Relaxed structures: Ga3VO7

In Ga3VO7, one Ga atom in 9 was replaced by Ti, Ge or Cd. All runs used one cell of 33 atoms, in which the atoms and the lattice relaxed.

Ga3VO7 (R3m), relaxed in r2SCAN (VASP):
{"group": "R3m", "cell": {"a": 8.09, "c": 6.962}, "sites": [["Ga", "9b", 0.0826, 0.5413, 0.6653], ["O", "3a", 0, 0, 0.8511], ["O", "9b", 0.2031, 0.4061, 0.7726], ["O", "9b", 0.22, 0.44, 0.1863], ["V", "3a", 0, 0, 0.5934]]}

Ti substituting for Ga in Ga3VO7 (R3m), 1 in 9, spin-polarized, relaxed in r2SCAN (VASP):
33
Lattice="0 -0.0313 6.9551 8.1601 0 0 -4.0801 6.9889 -0.0314" pbc="T T T"
Ga 1.523 0.892 0.048
Ga 6.638 0.892 0.048
V 0 4.648 0.485
O 0 0.019 1.007
O -1.383 3.86 1.003
O 1.383 3.86 1.003
O 0 6.225 1.024
O 2.515 1.439 1.583
O 5.646 1.439 1.583
O 4.08 4.206 1.572
Ga 4.08 0.581 2.343
Ga 2.568 3.227 2.294
Ga 5.592 3.227 2.294
V 4.08 6.74 2.814
O -2.565 6.094 3.227
O 2.565 6.094 3.227
O 0 1.474 3.401
O 4.08 2.365 3.364
O -1.557 3.698 3.867
O 1.557 3.698 3.867
O 0 6.532 3.918
Ti 0 2.795 4.536
Ga -1.507 5.552 4.628
Ga 1.507 5.552 4.628
V 4.08 2.302 5.163
O 0 4.661 5.645
O 2.683 1.547 5.691
O 5.477 1.547 5.691
O 4.08 3.899 5.652
O 0 1.829 6.218
O -2.483 6.077 6.17
O 2.483 6.077 6.17
Ga 4.08 5.262 6.921

Ti substituting for Ga in Ga3VO7 (R3m), 1 in 9, spin-polarized, relaxed in PBEsol (VASP):
33
Lattice="0 -0.0342 6.9617 8.1429 0 0 -4.0715 6.9931 -0.0343" pbc="T T T"
Ga 1.518 0.891 0.039
Ga 6.624 0.891 0.039
V 0 4.653 0.476
O 0 0.004 1.016
O -1.38 3.867 1.001
O 1.38 3.867 1.001
O 0 6.226 1.024
O 2.497 1.433 1.588
O 5.646 1.433 1.588
O 4.071 4.194 1.566
Ga 4.071 0.58 2.338
Ga 2.559 3.227 2.289
Ga 5.584 3.227 2.289
V 4.071 6.788 2.812
O -2.586 6.103 3.24
O 2.586 6.103 3.24
O 0 1.464 3.433
O 4.071 2.359 3.357
O -1.557 3.703 3.865
O 1.557 3.703 3.865
O 0 6.535 3.915
Ti 0 2.822 4.551
Ga -1.51 5.558 4.627
Ga 1.51 5.558 4.627
V 4.071 2.295 5.157
O 0 4.665 5.639
O 2.679 1.538 5.691
O 5.464 1.538 5.691
O 4.071 3.888 5.656
O 0 1.83 6.243
O -2.476 6.072 6.18
O 2.476 6.072 6.18
Ga 4.071 5.246 6.924

Ge substituting for Ga in Ga3VO7 (R3m), 1 in 9, spin-polarized, relaxed in r2SCAN (VASP):
33
Lattice="0 0.0003 6.9133 8.1756 0 0 -4.0878 6.9444 0.0006" pbc="T T T"
Ga 1.532 0.89 0.041
Ga 6.644 0.89 0.041
Ga 4.088 5.261 0.029
V 0 4.561 0.507
O 0 0.095 0.984
O -1.382 3.77 1.013
O 1.382 3.77 1.013
O 0 6.133 1.05
O 2.547 1.41 1.57
O 5.628 1.41 1.57
O 4.088 4.167 1.601
Ga 4.088 0.546 2.33
Ga 2.565 3.177 2.316
Ga 5.61 3.177 2.316
V 4.088 6.839 2.867
O 0 1.679 3.178
O -2.589 6.139 3.279
O 2.589 6.139 3.279
O 4.088 2.353 3.364
O -1.542 3.697 3.9
O 1.542 3.697 3.9
O 0 6.48 3.943
Ge 0 2.842 4.488
Ga -1.526 5.537 4.643
Ga 1.526 5.537 4.643
V 4.088 2.323 5.155
O 4.088 3.919 5.64
O 0 4.573 5.62
O 2.695 1.551 5.659
O 5.48 1.551 5.659
O 0 1.853 6.038
O -2.472 6.046 6.204
O 2.472 6.046 6.204

Ge substituting for Ga in Ga3VO7 (R3m), 1 in 9, spin-polarized, relaxed in PBEsol (VASP):
33
Lattice="0 -0.0069 6.9358 8.1623 0 0 -4.0812 6.9408 -0.0066" pbc="T T T"
Ga 1.537 0.886 0.031
Ga 6.626 0.886 0.031
Ga 4.081 5.242 0.021
V 0 4.55 0.498
O 0 0.086 0.991
O -1.384 3.758 1.005
O 1.384 3.758 1.005
O 0 6.117 1.06
O 2.536 1.396 1.575
O 5.626 1.396 1.575
O 4.081 4.174 1.613
Ga 4.081 0.537 2.334
Ga 2.56 3.169 2.309
Ga 5.602 3.169 2.309
V 4.081 6.873 2.85
O 0 1.688 3.172
O -2.615 6.175 3.326
O 2.615 6.175 3.326
O 4.081 2.341 3.36
O -1.554 3.703 3.897
O 1.554 3.703 3.897
O 0 6.471 3.949
Ge 0 2.85 4.508
Ga -1.528 5.534 4.656
Ga 1.528 5.534 4.656
V 4.081 2.308 5.154
O 0 4.56 5.625
O 2.692 1.536 5.669
O 5.47 1.536 5.669
O 4.081 3.899 5.658
O 0 1.831 6.065
O -2.46 6.025 6.232
O 2.46 6.025 6.232

Cd substituting for Ga in Ga3VO7 (R3m), 1 in 9, spin-polarized, relaxed in r2SCAN (VASP):
33
Lattice="0 -0.0574 7.0745 8.036 0 0 -4.018 7.1078 -0.0579" pbc="T T T"
Ga 1.559 0.769 0.047
Ga 6.477 0.769 0.047
Ga 4.018 5.252 -0.025
V 0 4.732 0.441
O -1.367 3.891 0.927
O 1.367 3.891 0.927
O 0 6.278 1.083
O 4.018 6.865 1.096
O 4.018 4.101 1.511
O 2.484 1.385 1.579
O 5.552 1.385 1.579
Ga 2.502 3.202 2.246
Ga 5.534 3.202 2.246
Ga 4.018 0.537 2.412
V 0 0.152 2.875
O 0 1.842 2.895
O 4.018 2.284 3.407
O -2.646 6.639 3.549
O 2.646 6.639 3.549
O -1.771 3.921 3.837
O 1.771 3.921 3.837
O 0 6.547 3.916
Ga -1.535 5.634 4.669
Ga 1.535 5.634 4.669
Cd 0 2.763 4.8
V 4.018 2.287 5.206
O 4.018 3.898 5.69
O 0 4.806 5.726
O 2.635 1.517 5.772
O 5.401 1.517 5.772
O -2.43 6.062 6.312
O 2.43 6.062 6.312
O 0 1.584 6.566

Cd substituting for Ga in Ga3VO7 (R3m), 1 in 9, spin-polarized, relaxed in PBEsol (VASP):
33
Lattice="0 -0.0559 7.0688 8.0351 0 0 -4.0176 7.0952 -0.0564" pbc="T T T"
Ga 1.554 0.771 0.039
Ga 6.481 0.771 0.039
Ga 4.018 5.236 -0.025
V 0 4.72 0.442
O -1.365 3.885 0.935
O 1.365 3.885 0.935
O 0 6.267 1.083
O 4.018 6.864 1.085
O 4.018 4.109 1.529
O 2.474 1.385 1.58
O 5.561 1.385 1.58
Ga 2.5 3.207 2.263
Ga 5.535 3.207 2.263
Ga 4.018 0.539 2.404
V 0 0.158 2.866
O 0 1.85 2.883
O 4.018 2.276 3.397
O -2.647 6.638 3.546
O 2.647 6.638 3.546
O -1.771 3.908 3.849
O 1.771 3.908 3.849
O 0 6.536 3.911
Ga -1.541 5.615 4.656
Ga 1.541 5.615 4.656
Cd 0 2.778 4.773
V 4.018 2.272 5.199
O 4.018 3.865 5.719
O 0 4.797 5.721
O 2.64 1.495 5.764
O 5.395 1.495 5.764
O -2.431 6.048 6.306
O 2.431 6.048 6.306
O 0 1.605 6.549
